Relaxed structures from a DFT study of interstitial H in amorphous In-Zn oxide (In:Zn = 5:1)

They can include metastable forms and reference structures, such as a clean host or a free molecule. Learned potentials proposed many of the starting structures, and made any amorphous part.

A periodic cell (HIn60O102Zn12, charge -1), relaxed in r2SCAN:
175
Lattice="13.2377 0 0 0 13.2377 0 0 0 13.2377" pbc="T T T"
O 0.418 9.512 0.09
In 3.181 12.879 0.05
O 9.451 1.014 0.19
O 12.042 4.247 0.163
In 2.816 5.083 0.347
In 5.636 8.268 0.307
O 11.272 7.286 0.364
O 4.998 11.965 0.389
O 12.443 0.856 0.619
In 13.015 6.114 0.629
O 6.742 1.807 0.664
O 3.676 9.105 0.822
In 7.593 13.18 0.815
O 3.547 1.411 0.975
In 0.025 2.713 0.996
In 8.953 7.098 1.093
In 11.644 9.336 1.1
Zn 0.783 11.291 1.075
O 7.593 4.39 1.232
O 9.145 11.646 1.164
O 4.419 3.918 1.253
O 1.771 6.632 1.309
In 10.807 13.059 1.289
O 1.717 3.761 1.747
In 5.775 5.405 1.769
O 12.161 11.379 1.782
O 6.24 9.516 1.852
O 2.512 11.732 2.049
O 9.471 8.953 2.075
In 4.664 10.99 2.214
O 7.151 6.977 2.29
In 2.849 8.048 2.439
O 6.726 12.01 2.488
In 7.264 2.805 2.569
In 3.489 2.541 2.673
In 8.129 10.483 2.713
O 12.691 5.85 2.753
O 12.432 3.024 2.886
O 9.738 6.282 2.914
O 4.369 6.66 3.015
O 8.061 0.907 3.062
In 10.953 4.57 3.129
O 12.035 9.075 3.135
O 11.139 0.193 3.331
O 9.272 3.342 3.368
O 5.409 1.921 3.508
In 5.862 8.236 3.522
In 1.093 4.573 3.555
O 6.334 4.513 3.653
O 4.142 9.43 3.746
O 1.551 8.81 3.826
O 2.068 1.384 3.857
In 11.847 11.374 3.932
In 7.971 5.782 4.048
In 10.187 8.409 3.984
In 2.446 12.542 4.01
In 6.375 0.13 4.098
In 12.977 1.416 4.121
In 13.187 7.543 4.065
O 4.59 12.171 4.1
In 9.712 1.473 4.195
O 3.215 4.013 4.252
O 9.755 10.633 4.283
O 0.255 12.696 4.54
O 7.058 9.712 4.614
In 4.546 5.608 4.947
O 1.222 6.13 4.87
O 6.305 6.939 5.108
O 0.55 3.238 5.152
O 10.988 4.91 5.201
Zn 5.359 2.647 5.335
O 9.005 7.27 5.346
Zn 5.506 10.918 5.352
O 11.4 1.993 5.488
H 8.379 4.659 5.509
O 11.673 7.924 5.471
In 2.783 9.307 5.492
O 2.247 11.328 5.695
In 2.396 2.648 5.841
O 9.397 0.201 5.854
O 7.133 1.983 5.865
O 6.926 12.266 5.93
O 12.057 11.022 6.06
In 8.987 11.393 6.134
O 3.535 7.155 6.224
In 7.458 8.371 6.24
O 4.062 1.534 6.284
In 12.238 3.796 6.369
O 5.464 4.318 6.382
In 10.548 6.378 6.556
O 4.677 9.856 6.697
In 0.568 12.213 6.717
O 1.083 8.497 6.841
In 7.751 3.751 6.897
In 1.641 6.172 6.901
In 12.307 9.259 7.065
O 1.319 1.07 7.181
O 2.602 4.317 7.169
O 8.894 9.587 7.16
In 7.6 0.595 7.327
In 10.613 1.182 7.266
O 12.738 5.596 7.307
Zn 4.785 7.937 7.485
Zn 3.212 0.729 7.811
O 8.962 2.284 7.996
O 9.254 5.172 7.968
O 6.647 7.606 7.982
O 12.16 0.054 8.082
O 11.149 7.712 8.06
O 11.695 2.878 8.177
In 4.439 4.014 8.219
O 9.032 12.354 8.189
O 1.074 10.954 8.344
Zn 4.556 10.792 8.462
O 6.71 4.075 8.75
In 1.823 8.94 8.777
In 0.127 1.77 8.893
O 3.546 12.436 8.907
In 7.574 6.018 9.011
O 1.318 6.809 9.003
O 3.892 8.883 9.006
In 9.736 9.025 8.992
O 3.907 2.189 9.147
O 11.487 10.137 9.054
In 12.466 6.435 9.195
O 6.803 0.836 9.341
Zn 10.131 3.704 9.252
In 11.148 12.143 9.487
O 4.111 5.57 9.588
O 5.901 11.514 9.74
Zn 4.91 0.4 9.842
O 1.071 3.587 9.856
Zn 7.236 2.631 10.009
O 9.053 7.302 10.047
In 7.884 12.193 10.024
O 1.359 0.656 10.197
In 1.777 11.789 10.197
O 11.376 5.002 10.351
Zn 4.541 7.649 10.405
O 8.532 10.065 10.418
In 2.231 5.608 10.516
O 6.342 6.615 10.611
O 1.223 9.589 10.63
O 11.882 1.821 10.848
O 12.039 7.743 10.781
In 2.596 2.322 10.87
O 9.037 2.976 10.896
O 12.731 11.9 10.852
O 9.75 12.766 10.865
In 7.468 8.31 11.038
In 12.498 9.778 11.248
In 12.813 3.758 11.432
Zn 5.225 5.158 11.396
O 3.002 7.343 11.538
O 4.141 0.916 11.614
Zn 10.061 1.342 11.605
O 6.309 3.504 11.625
In 10.543 6.59 11.606
O 5.57 9.069 11.608
O 3.258 11.021 11.58
In 5.345 11.155 11.736
O 3.495 4.069 11.848
In 13.192 0.476 11.941
O 0.921 5.393 12.162
O 7.345 11.96 12.185
O 1.015 2.356 12.39
In 2.36 9.155 12.377
O 10.874 10 12.513
In 8.179 3.818 12.633
O 8.966 5.816 12.624
In 8.938 10.595 12.555
O 1.3 12.367 12.768
In 4.974 2.401 12.986
O 8.005 8.62 13.005
O 5.079 6.287 13.222

A periodic cell (HIn60O102Zn12, charge -1), relaxed in HSE06:
175
Lattice="13.2377 0 0 0 13.2377 0 0 0 13.2377" pbc="T T T"
O 12.058 4.228 0.147
O 0.429 9.531 0.076
In 3.189 12.916 0.073
O 9.48 0.951 0.187
O 11.313 7.291 0.346
In 5.596 8.273 0.299
In 2.72 4.942 0.372
O 4.943 11.908 0.372
O 12.454 0.809 0.611
O 6.719 1.756 0.705
In 12.999 6.08 0.652
O 3.637 9.065 0.814
In 7.634 13.17 0.806
O 3.591 1.415 1.008
In 13.211 2.679 1.003
In 8.945 7.109 1.116
In 11.677 9.331 1.098
Zn 0.791 11.307 1.069
O 7.578 4.355 1.206
O 9.157 11.62 1.177
O 4.398 3.923 1.261
In 10.824 13.023 1.297
O 1.765 6.529 1.354
O 1.677 3.676 1.784
In 5.777 5.398 1.756
O 6.217 9.497 1.838
O 12.177 11.36 1.826
O 9.45 8.941 2.109
O 2.509 11.745 2.053
In 4.644 10.965 2.206
O 7.153 6.964 2.297
In 2.848 7.991 2.421
O 6.731 11.992 2.45
In 7.277 2.794 2.567
In 3.511 2.528 2.706
In 8.122 10.475 2.713
O 12.68 5.802 2.764
O 12.377 2.979 2.88
O 9.727 6.24 2.9
O 4.381 6.648 3.009
O 8.055 0.899 3.081
O 12.032 9.008 3.107
In 10.936 4.544 3.172
O 11.124 0.18 3.332
O 9.267 3.313 3.387
O 5.424 1.923 3.542
In 5.857 8.228 3.506
O 6.347 4.509 3.629
In 1.104 4.572 3.558
O 4.135 9.409 3.725
O 1.562 8.731 3.814
O 2.091 1.384 3.876
In 6.357 0.105 4.042
In 7.962 5.784 4.038
In 10.195 8.43 3.992
In 11.837 11.413 3.957
In 2.441 12.552 3.998
In 12.967 1.432 4.142
In 13.172 7.509 4.057
O 4.581 12.156 4.062
In 9.707 1.451 4.204
O 3.205 4.028 4.245
O 9.759 10.638 4.304
O 0.25 12.733 4.548
O 7.053 9.705 4.6
In 4.557 5.607 4.94
O 1.165 6.098 4.9
O 0.545 3.234 5.143
O 6.308 6.942 5.085
O 10.984 4.907 5.229
O 9.017 7.27 5.324
Zn 5.5 10.92 5.337
Zn 5.378 2.631 5.378
O 11.392 2.013 5.488
H 8.362 4.684 5.528
O 11.673 7.922 5.463
In 2.772 9.299 5.459
O 2.224 11.309 5.641
In 2.392 2.667 5.837
O 9.417 0.198 5.874
O 7.142 2.011 5.939
O 6.911 12.294 5.878
O 12.129 11.004 6.04
In 8.923 11.4 6.128
O 3.52 7.154 6.199
In 7.475 8.361 6.21
O 4.037 1.56 6.298
In 12.256 3.812 6.376
O 5.431 4.333 6.387
In 10.543 6.386 6.555
O 4.645 9.88 6.68
In 0.597 12.208 6.709
In 7.782 3.758 6.922
In 1.638 6.179 6.909
O 1.079 8.51 6.859
In 12.301 9.249 7.044
O 8.888 9.582 7.14
O 1.302 1.065 7.192
O 2.58 4.324 7.172
In 7.602 0.598 7.345
In 10.623 1.21 7.26
O 12.734 5.607 7.321
Zn 4.775 7.968 7.446
Zn 3.192 0.767 7.833
O 6.638 7.599 7.923
O 8.992 2.295 8.017
O 9.258 5.197 7.97
O 11.145 7.727 8.046
O 12.133 0.068 8.091
O 11.722 2.889 8.171
In 4.418 4.032 8.216
O 8.906 12.317 8.156
O 1.128 10.987 8.345
Zn 4.55 10.81 8.466
O 6.725 4.105 8.744
In 1.823 8.954 8.777
In 0.126 1.767 8.904
O 3.572 12.471 8.913
In 7.566 6.051 8.98
O 1.313 6.814 9.014
O 3.886 8.89 8.983
In 9.729 9.044 8.979
O 11.47 10.161 9.02
O 3.902 2.219 9.159
Zn 10.149 3.725 9.25
In 12.463 6.462 9.191
O 6.803 0.851 9.356
In 11.181 12.147 9.5
O 4.102 5.551 9.61
O 5.905 11.512 9.757
Zn 4.913 0.436 9.853
O 1.068 3.564 9.869
Zn 7.244 2.652 10.006
O 9.053 7.315 10.03
In 7.879 12.179 10.028
O 1.365 0.66 10.202
In 1.8 11.803 10.19
O 11.4 5.031 10.364
Zn 4.563 7.691 10.395
O 8.55 10.056 10.436
In 2.244 5.656 10.546
O 6.347 6.647 10.573
O 1.199 9.588 10.613
O 12.008 7.783 10.754
O 9.744 12.816 10.781
O 11.902 1.827 10.867
In 2.595 2.339 10.876
O 9.042 3.01 10.915
O 12.741 11.902 10.865
In 7.498 8.293 11.071
In 12.501 9.79 11.264
In 12.831 3.756 11.429
Zn 5.22 5.182 11.407
O 3.021 7.387 11.52
O 3.266 10.985 11.519
O 4.137 0.949 11.635
Zn 10.062 1.352 11.603
O 6.308 3.52 11.639
In 10.556 6.615 11.601
O 5.609 9.079 11.621
In 5.345 11.15 11.731
In 13.218 0.48 11.939
O 3.48 4.072 11.863
O 0.926 5.396 12.17
O 7.361 11.944 12.198
In 2.357 9.181 12.349
O 1.02 2.362 12.414
O 10.896 10.04 12.542
In 8.173 3.911 12.593
O 8.983 5.865 12.63
In 8.94 10.57 12.575
O 1.338 12.379 12.758
In 4.999 2.405 13.006
O 8.052 8.625 13.012
O 5.191 6.295 13.2

A periodic cell (HIn60O102Zn12, charge +1), relaxed in r2SCAN:
175
Lattice="13.2377 0 0 0 13.2377 0 0 0 13.2377" pbc="T T T"
O 5.078 6.251 0.047
In 3.2 12.857 0.05
O 0.437 9.505 0.093
O 12.113 4.264 0.206
O 9.55 1.605 0.304
O 11.32 7.29 0.338
In 5.691 8.238 0.322
In 2.94 5.115 0.353
O 5.079 11.947 0.412
O 12.37 0.896 0.543
In 13.088 6.145 0.598
O 6.678 1.629 0.711
O 3.729 9.099 0.85
In 7.101 12.897 0.76
O 3.563 1.385 0.986
In 0.099 2.698 0.985
In 9.03 7.112 1.026
Zn 0.743 11.322 1.036
In 11.686 9.347 1.064
O 9.025 11.827 1.064
In 10.705 13.177 1.25
O 4.511 3.879 1.338
O 7.584 4.251 1.284
O 1.84 6.646 1.28
O 1.799 3.774 1.73
O 12.1 11.423 1.704
In 5.854 5.365 1.816
H 9.785 2.588 1.898
O 6.284 9.518 1.862
O 9.504 8.997 2.031
O 2.529 11.724 2.029
O 7.19 6.979 2.242
In 4.619 10.921 2.243
In 7.146 2.678 2.549
In 2.918 8 2.46
O 6.691 11.969 2.624
In 3.484 2.526 2.68
O 12.771 5.894 2.739
In 8.155 10.506 2.702
O 9.681 3.019 2.786
O 9.788 6.225 2.816
O 12.599 3.068 2.898
In 11.089 4.61 3.002
O 4.449 6.606 3.062
O 12.095 9.144 3.114
O 11.156 0.192 3.28
O 7.994 0.945 3.291
In 5.914 8.238 3.537
O 5.368 1.905 3.573
In 1.157 4.56 3.553
O 6.635 4.416 3.791
O 1.605 8.822 3.801
O 4.177 9.385 3.766
O 2.086 1.384 3.888
In 10.243 8.528 3.945
In 11.878 11.396 3.87
In 8.038 5.902 3.969
In 0.005 7.579 4.032
In 2.429 12.524 4.003
In 13.035 1.431 4.123
O 4.556 12.127 4.147
In 6.297 0.106 4.208
In 9.738 1.357 4.232
O 9.753 10.686 4.247
O 3.271 4.013 4.284
O 0.253 12.701 4.521
O 7.076 9.715 4.671
O 1.261 6.14 4.845
In 4.53 5.644 5.041
O 10.683 4.746 5.115
O 6.352 6.911 5.108
O 0.564 3.255 5.198
O 9.02 7.347 5.186
O 11.387 1.962 5.44
Zn 5.432 2.716 5.36
O 11.69 7.905 5.403
Zn 5.525 10.88 5.384
In 2.777 9.307 5.504
O 2.217 11.314 5.683
O 9.428 0.144 5.919
O 7.24 2.08 5.923
In 2.431 2.645 5.854
O 12.055 10.997 6.02
O 6.926 12.285 6.021
In 8.983 11.351 6.151
O 4.146 1.595 6.328
In 12.146 3.794 6.28
O 3.533 7.169 6.251
In 7.491 8.326 6.268
O 5.541 4.367 6.439
In 10.53 6.392 6.41
O 4.615 9.866 6.705
In 0.563 12.172 6.722
O 1.063 8.469 6.831
In 1.628 6.156 6.88
In 7.764 3.738 7.017
In 12.292 9.241 7.043
O 1.39 1.03 7.139
O 8.959 9.543 7.143
O 2.65 4.334 7.158
O 12.643 5.595 7.181
In 10.702 1.129 7.264
In 7.682 0.618 7.367
O 8.8 5.483 7.389
Zn 4.759 7.983 7.517
Zn 3.282 0.694 7.789
O 9.102 2.291 8.028
O 6.606 7.722 8.03
O 11.115 7.663 7.987
O 12.218 0.005 8.106
O 11.82 2.828 8.115
In 4.456 3.979 8.249
O 9.121 12.341 8.263
O 1.082 10.918 8.35
Zn 4.522 10.79 8.453
In 0.257 1.765 8.824
In 1.796 8.905 8.78
O 6.724 4.053 8.851
O 3.532 12.423 8.933
In 7.477 6.05 8.973
O 1.271 6.754 8.972
O 3.859 8.88 9.049
In 9.763 8.954 9.001
In 12.418 6.376 9.124
O 11.501 10.096 9.055
O 3.935 2.153 9.166
O 6.851 0.826 9.352
In 11.128 12.109 9.502
Zn 10.466 3.191 9.577
O 4.134 5.522 9.628
O 5.893 11.503 9.704
Zn 4.939 0.377 9.844
O 1.141 3.572 9.86
O 9.032 7.213 10.019
In 7.883 12.165 10.011
Zn 7.242 2.617 10.109
O 1.364 0.644 10.203
In 1.764 11.766 10.205
O 11.405 4.915 10.315
Zn 4.538 7.62 10.424
O 8.553 10.035 10.384
In 2.245 5.594 10.493
O 6.323 6.613 10.637
O 1.236 9.559 10.649
O 11.977 7.686 10.715
O 11.831 1.889 10.777
O 12.731 11.882 10.846
In 2.639 2.287 10.89
O 9.059 2.841 10.912
In 7.476 8.304 11.015
O 9.761 12.681 11.011
In 12.493 9.724 11.199
Zn 5.326 5.096 11.437
In 12.892 3.771 11.453
O 4.178 0.867 11.629
In 10.538 6.486 11.586
O 3.006 7.31 11.562
O 5.574 9.035 11.625
Zn 10.078 1.267 11.703
O 6.418 3.455 11.745
O 3.231 11.032 11.665
In 5.3 11.096 11.677
In 13.169 0.474 11.897
O 3.587 3.99 11.912
O 7.289 11.872 12.112
O 0.974 5.378 12.151
O 1.021 2.326 12.371
In 2.363 9.112 12.415
O 10.891 9.969 12.479
In 8.994 10.638 12.493
O 9.055 5.659 12.696
In 8.376 3.556 12.789
O 1.291 12.42 12.781
In 4.979 2.405 12.992
O 8.043 8.603 12.976

A periodic cell (HIn60O102Zn12, charge +1), relaxed in HSE06:
175
Lattice="13.2377 0 0 0 13.2377 0 0 0 13.2377" pbc="T T T"
O 5.081 6.249 0.124
O 0.479 9.487 0.132
In 3.185 12.892 0.076
O 12.166 4.227 0.23
O 11.313 7.279 0.307
In 5.637 8.236 0.341
O 9.461 0.97 0.384
O 4.981 11.939 0.387
O 12.409 0.903 0.548
In 3.11 5.136 0.503
In 13.092 6.12 0.526
O 6.684 1.629 0.742
O 3.697 9.084 0.829
In 7.611 13.058 0.771
O 3.507 1.427 1.002
In 0.166 2.691 0.985
Zn 0.833 11.286 1.015
In 9.049 7.123 1.083
In 11.748 9.313 1.078
O 7.613 4.269 1.244
O 1.849 6.632 1.165
O 9.179 11.575 1.158
In 10.89 12.955 1.278
O 4.605 3.84 1.358
O 1.855 3.793 1.748
O 12.236 11.364 1.78
H 9.858 2.503 1.904
In 5.903 5.37 1.87
O 6.256 9.497 1.87
O 2.535 11.743 2.035
O 9.49 8.923 2.134
In 4.652 10.941 2.196
O 7.193 6.987 2.278
In 2.9 7.994 2.418
In 7.189 2.694 2.523
O 6.782 12.009 2.482
In 3.53 2.523 2.72
O 12.801 5.872 2.683
In 8.139 10.46 2.711
O 9.752 2.955 2.761
O 9.762 6.082 2.765
O 12.669 3.046 2.9
In 11.132 4.571 2.996
O 4.417 6.583 3.057
O 12.094 9.107 3.121
O 11.218 0.131 3.308
O 8.03 0.973 3.278
In 5.879 8.235 3.544
O 5.416 1.908 3.595
In 1.152 4.528 3.565
O 4.151 9.381 3.729
O 6.709 4.399 3.761
O 1.605 8.714 3.801
O 2.15 1.38 3.916
In 11.945 11.383 3.929
In 8.061 5.916 3.975
In 13.211 7.523 4.012
In 10.256 8.612 4.035
In 2.458 12.525 3.991
In 6.331 0.068 4.087
O 4.594 12.112 4.075
In 9.784 1.287 4.212
In 13.058 1.427 4.156
O 3.271 4.03 4.276
O 9.771 10.705 4.303
O 0.302 12.724 4.551
O 7.069 9.702 4.657
O 1.138 6.067 4.898
O 10.775 4.77 5.108
In 4.508 5.655 5.063
O 6.348 6.905 5.082
O 0.578 3.21 5.216
O 9.046 7.333 5.176
O 11.383 1.99 5.419
Zn 5.503 2.706 5.387
O 11.702 7.895 5.411
Zn 5.52 10.899 5.387
In 2.773 9.295 5.472
O 2.243 11.296 5.641
In 2.458 2.655 5.841
O 9.453 0.149 5.941
O 6.924 12.316 5.941
O 7.291 2.1 6.005
O 12.173 10.96 6.013
O 3.5 7.181 6.22
In 7.507 8.308 6.243
In 8.927 11.353 6.172
In 12.191 3.81 6.296
O 4.172 1.689 6.402
O 5.526 4.389 6.437
In 10.551 6.38 6.423
O 4.599 9.902 6.707
In 0.629 12.155 6.728
O 1.073 8.507 6.848
In 1.596 6.177 6.903
In 12.293 9.212 7.039
O 1.422 1.009 7.133
In 7.815 3.725 7.085
O 2.621 4.357 7.124
O 8.957 9.519 7.136
In 10.715 1.179 7.243
O 12.623 5.589 7.249
In 7.673 0.588 7.383
O 8.783 5.498 7.355
Zn 4.725 8.024 7.483
Zn 3.297 0.737 7.823
O 6.564 7.71 7.96
O 11.123 7.666 7.974
O 12.205 0.024 8.076
O 9.142 2.294 8.128
O 11.851 2.816 8.108
In 4.405 3.977 8.203
O 8.966 12.278 8.215
O 1.163 10.972 8.384
Zn 4.52 10.804 8.505
In 0.295 1.769 8.776
In 1.785 8.939 8.791
O 6.736 4.078 8.865
In 7.428 6.085 8.923
O 1.251 6.79 8.968
O 3.842 8.895 9.035
In 9.781 8.941 9.009
O 11.478 10.15 8.997
O 3.574 12.469 8.956
O 3.913 2.205 9.207
In 12.417 6.388 9.188
O 6.823 0.815 9.355
In 11.136 12.146 9.466
Zn 10.423 3.149 9.619
O 4.056 5.493 9.592
O 1.082 3.531 9.841
O 5.9 11.486 9.795
Zn 4.927 0.402 9.887
O 8.969 7.204 9.963
Zn 7.201 2.59 10.087
In 7.883 12.114 10.05
O 1.336 0.661 10.205
In 1.783 11.795 10.243
O 11.281 4.937 10.293
Zn 4.543 7.701 10.431
O 8.582 9.982 10.439
In 2.193 5.649 10.546
O 6.274 6.617 10.614
O 11.771 7.828 10.606
O 1.159 9.534 10.649
O 12.704 11.918 10.842
O 11.713 1.936 10.866
In 2.598 2.344 10.896
O 9.743 12.752 10.862
O 8.959 2.851 11.047
In 7.494 8.243 11.066
In 12.441 9.781 11.167
Zn 5.155 5.091 11.289
In 12.811 3.78 11.414
In 10.527 6.533 11.561
O 3.025 7.331 11.558
O 3.244 10.949 11.572
O 4.127 0.937 11.652
O 6.24 3.482 11.692
O 5.621 9.038 11.665
Zn 9.991 1.247 11.778
O 0.504 5.668 11.765
In 5.328 11.101 11.759
In 13.159 0.503 11.887
O 3.372 4.165 11.921
O 7.371 11.87 12.202
O 0.99 2.374 12.342
In 2.345 9.117 12.379
In 8.12 3.931 12.59
O 8.954 5.843 12.618
O 10.948 10.053 12.551
In 8.979 10.514 12.56
O 1.319 12.42 12.722
In 4.997 2.329 13.044
O 8.067 8.58 13.012

A periodic cell (HIn60O102Zn12, charge +1), relaxed in r2SCAN:
175
Lattice="13.2377 0 0 0 13.2377 0 0 0 13.2377" pbc="T T T"
O 12.009 4.28 0.106
O 0.457 9.511 0.125
In 3.155 12.867 0.078
O 11.903 1.023 0.171
O 9.207 1.034 0.319
In 5.687 8.264 0.298
In 2.631 4.774 0.395
O 11.273 7.316 0.351
O 5.005 11.967 0.42
In 12.962 6.099 0.699
O 3.687 9.018 0.824
In 7.428 13.134 0.787
O 6.587 1.786 0.871
In 13.054 2.629 0.948
O 3.528 1.419 0.979
In 9.002 7.217 1.014
In 11.661 9.377 1.091
O 9.098 11.612 1.114
Zn 0.792 11.261 1.161
O 4.381 3.919 1.323
O 7.746 4.247 1.282
In 10.669 13.076 1.34
O 1.78 6.343 1.593
H 8.515 4.78 1.677
O 1.568 3.529 1.807
In 5.72 5.419 1.788
O 12.123 11.441 1.766
O 6.259 9.501 1.857
O 2.558 11.67 2.104
O 7.167 6.95 2.226
O 9.515 8.921 2.165
In 4.663 10.95 2.244
O 9.526 5.741 2.424
In 2.881 7.985 2.457
O 6.711 11.995 2.497
In 3.52 2.46 2.723
In 7.208 2.712 2.719
O 12.055 2.759 2.748
In 8.117 10.468 2.655
O 12.633 5.828 2.817
O 4.418 6.642 3.061
O 12.095 9.148 3.126
O 8.09 0.868 3.19
In 10.954 4.475 3.176
O 11.112 0.203 3.345
In 1.306 4.781 3.447
In 5.916 8.203 3.526
O 6.363 4.504 3.64
O 5.405 1.865 3.651
O 9.056 3.454 3.785
O 1.578 8.832 3.789
O 4.183 9.376 3.757
O 2.12 1.351 3.921
In 8.039 5.739 3.949
In 11.879 11.47 3.92
In 2.479 12.512 4.042
In 6.387 0.048 4.137
In 13.024 1.465 4.087
In 13.197 7.592 4.079
In 10.273 8.736 4.116
O 3.278 4.037 4.226
O 9.744 10.793 4.243
O 4.617 12.108 4.163
In 9.728 1.5 4.271
O 0.267 12.74 4.526
O 7.106 9.67 4.621
O 0.571 3.338 4.939
O 1.278 6.217 4.87
In 4.624 5.585 4.997
O 9.12 7.249 5.034
O 6.431 6.852 5.081
O 10.955 4.937 5.202
Zn 5.597 10.862 5.385
O 11.471 2.037 5.462
Zn 5.428 2.61 5.457
O 11.736 8.064 5.51
In 2.793 9.32 5.475
O 2.205 11.326 5.715
In 2.384 2.676 5.782
O 9.468 0.232 5.958
O 7.25 2.068 5.978
O 7.001 12.267 5.985
O 12.001 11.059 6.06
O 3.628 7.124 6.239
In 7.6 8.257 6.173
In 9.072 11.408 6.176
O 4.06 1.599 6.335
In 12.331 3.865 6.281
O 5.57 4.319 6.444
In 10.605 6.491 6.464
O 4.622 9.894 6.689
In 0.538 12.241 6.696
O 1.158 8.459 6.837
In 1.713 6.188 6.895
In 7.833 3.747 7.011
O 9.091 9.493 7.005
O 1.327 1.099 7.13
O 2.635 4.305 7.139
O 12.792 5.646 7.233
In 12.419 9.358 7.168
In 10.763 1.237 7.255
O 8.806 5.552 7.326
In 7.729 0.605 7.373
Zn 4.83 8.019 7.463
Zn 3.215 0.721 7.793
O 6.685 7.792 7.957
O 12.212 0.04 8.127
O 9.15 2.335 8.095
O 11.878 2.921 8.094
O 11.198 7.704 8.063
In 4.449 3.959 8.237
O 0.918 10.835 8.268
O 9.085 12.294 8.267
Zn 4.54 10.812 8.439
O 6.795 4.085 8.849
In 1.864 8.864 8.788
In 0.233 1.803 8.866
In 7.494 6.103 8.922
In 9.729 8.993 8.947
O 3.446 12.394 8.865
O 1.356 6.758 9.019
O 3.919 8.909 9.021
O 11.47 10.113 9.123
O 3.935 2.13 9.163
In 12.492 6.382 9.155
O 6.865 0.846 9.335
In 11.142 12.135 9.508
Zn 10.489 3.166 9.601
O 4.154 5.459 9.66
O 5.818 11.615 9.746
Zn 4.92 0.37 9.834
O 1.166 3.611 9.897
O 9.056 7.259 9.998
In 7.86 12.203 10.038
Zn 7.282 2.616 10.064
In 1.73 11.748 10.082
O 1.377 0.646 10.205
O 11.395 4.937 10.313
O 8.51 10.063 10.345
Zn 4.571 7.708 10.433
O 6.316 6.695 10.547
In 2.286 5.616 10.564
O 1.251 9.584 10.613
O 11.846 1.906 10.667
O 12.104 7.651 10.789
O 12.809 11.872 10.826
In 2.636 2.279 10.896
O 9.093 2.782 10.996
In 7.495 8.326 11.035
O 9.786 12.638 11.009
In 12.507 9.717 11.206
In 12.885 3.789 11.43
Zn 5.292 5.167 11.419
O 3.026 7.377 11.531
O 4.172 0.88 11.628
In 10.554 6.535 11.565
O 5.584 9.122 11.625
O 6.378 3.498 11.704
O 3.142 11.144 11.678
In 5.282 11.187 11.744
In 13.179 0.458 11.869
Zn 10.131 1.205 11.856
O 3.543 3.963 11.917
O 7.299 11.971 12.143
O 0.99 5.392 12.258
O 0.955 2.347 12.406
In 2.369 9.178 12.389
In 9.02 10.71 12.436
O 10.911 9.972 12.48
In 8.275 3.794 12.593
O 8.95 5.801 12.586
In 4.962 2.401 13.002
O 8.077 8.697 12.975
O 1.163 12.627 13.116
O 5.33 6.264 13.168
